Relaxed crystal structures

Pd3Sb4S4 (R3), relaxed in r2SCAN+rVV10:
{"group": "R3", "cell": {"a": 8.701, "c": 10.462}, "sites": [["Pd", "9b", 0.1665, 0.8403, 0.3333], ["Sb", "3a", 0, 0, 0.6176], ["Sb", "9b", 0.7738, 0.0181, 0.1149], ["S", "3a", 0, 0, 0.38], ["S", "9b", 0.246, 0.9882, 0.8718]]}

PbPdS (P213), relaxed in r2SCAN+rVV10:
{"group": "P2_13", "cell": {"a": 6.256}, "sites": [["Pd", "4a", 0.976, 0.976, 0.976], ["Pb", "4a", 0.6278, 0.6278, 0.6278], ["S", "4a", 0.3765, 0.3765, 0.3765]]}

Cs2Pd2WS4 (C222), relaxed in r2SCAN+rVV10:
{"group": "C222", "cell": {"a": 5.724, "b": 13.816, "c": 5.715}, "sites": [["W", "2a", 0, 0, 0], ["Pd", "2b", 0, 0.5, 0], ["Pd", "2d", 0, 0, 0.5], ["S", "8l", 0.2273, 0.0972, 0.2258], ["Cs", "4k", 0.25, 0.25, 0.7328]]}

Pd2SnWS4 (I-42m), relaxed in r2SCAN+rVV10:
{"group": "I-42m", "cell": {"a": 5.864, "c": 9.631}, "sites": [["W", "2a", 0, 0, 0], ["Sn", "2b", 0, 0, 0.5], ["Pd", "4c", 0, 0.5, 0], ["S", "8i", 0.2081, 0.2081, 0.1484]]}
